Relaxed structures from a DFT study of the Ca adatom on Ca-terminated CrB-type CaSi(010)

They can include metastable forms and reference structures, such as a clean host or a free molecule. Learned potentials proposed many of the starting structures, and made any amorphous part.

The clean face (4 Ca and 4 Si atoms), relaxed in r2SCAN with the first 2 atoms held:
8
Lattice="3.901 0 0 0 4.5436 0 0 0 23" pbc="T T F"
Ca 2.926 2.272 6.5
Si 0.975 0 7.246
Si 2.926 0 8.706
Ca 0.975 2.272 9.45
Ca 2.926 0 11.833
Si 0.975 2.272 12.589
Si 2.926 2.272 14.069
Ca 0.975 0 14.73

A slab (32 Ca and 32 Si atoms), relaxed in r2SCAN with the first 16 atoms held:
64
Lattice="7.802 -9.0873 0 7.802 9.0873 0 0 0 23" pbc="T T F"
Ca 6.827 -6.815 6.5
Ca 2.926 -2.272 6.5
Ca 6.827 -2.272 6.5
Ca 10.728 -2.272 6.5
Ca 2.926 2.272 6.5
Ca 6.827 2.272 6.5
Ca 10.728 2.272 6.5
Ca 6.827 6.815 6.5
Si 4.876 -4.544 7.246
Si 8.777 -4.544 7.246
Si 0.975 0 7.246
Si 4.876 0 7.246
Si 8.777 0 7.246
Si 12.678 0 7.246
Si 4.876 4.544 7.246
Si 8.777 4.544 7.246
Si 6.827 -4.544 8.707
Si 10.728 -4.544 8.707
Si 2.926 0 8.707
Si 6.827 0 8.707
Si 10.728 0 8.707
Si 14.629 0 8.707
Si 6.827 4.544 8.707
Si 10.728 4.544 8.707
Ca 8.777 -6.815 9.45
Ca 4.876 -2.272 9.45
Ca 8.777 -2.272 9.45
Ca 12.678 -2.272 9.45
Ca 4.876 2.272 9.45
Ca 8.777 2.272 9.45
Ca 12.678 2.272 9.45
Ca 8.777 6.815 9.45
Ca 6.827 -4.544 11.832
Ca 10.728 -4.544 11.832
Ca 2.926 0 11.832
Ca 6.827 0 11.832
Ca 10.728 0 11.832
Ca 14.629 0 11.832
Ca 6.827 4.544 11.832
Ca 10.728 4.544 11.832
Si 8.777 -6.815 12.591
Si 4.876 -2.272 12.591
Si 8.777 -2.272 12.591
Si 12.678 -2.272 12.591
Si 4.876 2.272 12.591
Si 8.777 2.272 12.591
Si 12.678 2.272 12.591
Si 8.777 6.815 12.591
Si 6.827 -6.815 14.072
Si 2.926 -2.272 14.072
Si 6.827 -2.272 14.072
Si 10.728 -2.272 14.072
Si 2.926 2.272 14.072
Si 6.827 2.272 14.072
Si 10.728 2.272 14.072
Si 6.827 6.815 14.072
Ca 4.876 -4.544 14.731
Ca 8.777 -4.544 14.731
Ca 0.975 0 14.731
Ca 4.876 0 14.731
Ca 8.777 0 14.731
Ca 12.678 0 14.731
Ca 4.876 4.544 14.731
Ca 8.777 4.544 14.731

A slab (33 Ca and 32 Si atoms), relaxed in r2SCAN with the first 16 atoms held:
65
Lattice="7.802 -9.0873 0 7.802 9.0873 0 0 0 23" pbc="T T F"
Ca 6.827 -6.815 6.5
Ca 2.926 -2.272 6.5
Ca 6.827 -2.272 6.5
Ca 10.728 -2.272 6.5
Ca 2.926 2.272 6.5
Ca 6.827 2.272 6.5
Ca 10.728 2.272 6.5
Ca 6.827 6.815 6.5
Si 4.876 -4.544 7.246
Si 8.777 -4.544 7.246
Si 0.975 0 7.246
Si 4.876 0 7.246
Si 8.777 0 7.246
Si 12.678 0 7.246
Si 4.876 4.544 7.246
Si 8.777 4.544 7.246
Si 6.827 -4.545 8.705
Si 10.728 -4.545 8.709
Si 2.926 0.001 8.709
Si 6.827 0.001 8.705
Si 10.728 0.001 8.701
Si 14.629 0.001 8.705
Si 6.827 4.543 8.705
Si 10.728 4.543 8.701
Ca 8.776 -6.816 9.457
Ca 4.877 -2.272 9.451
Ca 8.777 -2.272 9.451
Ca 12.679 -2.272 9.451
Ca 4.877 2.272 9.457
Ca 8.774 2.272 9.454
Ca 12.681 2.272 9.454
Ca 8.777 6.815 9.451
Ca 6.843 -4.558 11.844
Ca 6.811 0.014 11.844
Ca 10.728 0.01 11.824
Ca 14.645 0.014 11.844
Ca 6.811 4.529 11.844
Ca 10.728 4.534 11.824
Ca 10.728 -4.551 11.855
Ca 2.926 0.007 11.855
Si 8.783 -6.816 12.611
Si 4.877 -2.275 12.58
Si 8.777 -2.269 12.58
Si 12.679 -2.269 12.58
Si 4.87 2.272 12.611
Si 8.777 2.272 12.568
Si 12.679 2.272 12.568
Si 8.777 6.812 12.58
Si 6.818 -6.816 14.077
Si 2.926 -2.287 14.052
Si 6.827 -2.272 14.057
Si 10.728 -2.257 14.051
Si 6.836 2.272 14.077
Si 10.728 2.272 14.05
Si 6.827 6.815 14.057
Si 2.926 2.272 14.155
Ca 4.877 -4.553 14.743
Ca 8.777 0.009 14.743
Ca 12.679 0.009 14.743
Ca 8.776 4.534 14.743
Ca 8.763 -4.526 14.827
Ca 0.961 -0.017 14.827
Ca 4.89 -0.017 14.827
Ca 4.89 4.561 14.827
Ca 2.926 2.271 17.151
